Relaxed structures from a DFT study of gaseous BMe3; name: trimethylborane

They can include metastable forms and fragments. An ion may have rearranged or come apart. Learned potentials proposed many of the starting structures.

The neutral form of BMe3 (1 B, 3 C and 9 H atoms, singlet), relaxed in ωB97X-D3(BJ):
13
pbc="F F F"
B -0.002 -0.001 0
C 1.084 -0.206 -1.124
H 1.797 0.638 -1.08
H 0.628 -0.141 -2.128
H 1.661 -1.142 -1.058
C -0.106 -1.028 1.192
H 0.861 -1.06 1.728
H -0.899 -0.82 1.927
H -0.248 -2.051 0.8
C -0.981 1.234 -0.067
H -1.021 1.763 0.9
H -2.007 0.851 -0.226
H -0.766 1.962 -0.864

The cation of BMe3 (1 B, 3 C and 9 H atoms, charge +1, doublet), relaxed in ωB97X-D3(BJ):
13
pbc="F F F"
B 0.01 -0.072 0.115
C 1.078 0.021 -1.11
H 1.975 0.29 -0.518
H 0.95 0.683 -1.97
H 1.052 -1.047 -1.41
C -0.017 -1.013 1.308
H 0.985 -1.367 1.6
H -0.518 -0.578 2.188
H -0.602 -1.908 1.017
C -1.048 1.096 -0.303
H -0.914 1.75 0.582
H -1.97 0.481 -0.263
H -0.98 1.662 -1.235
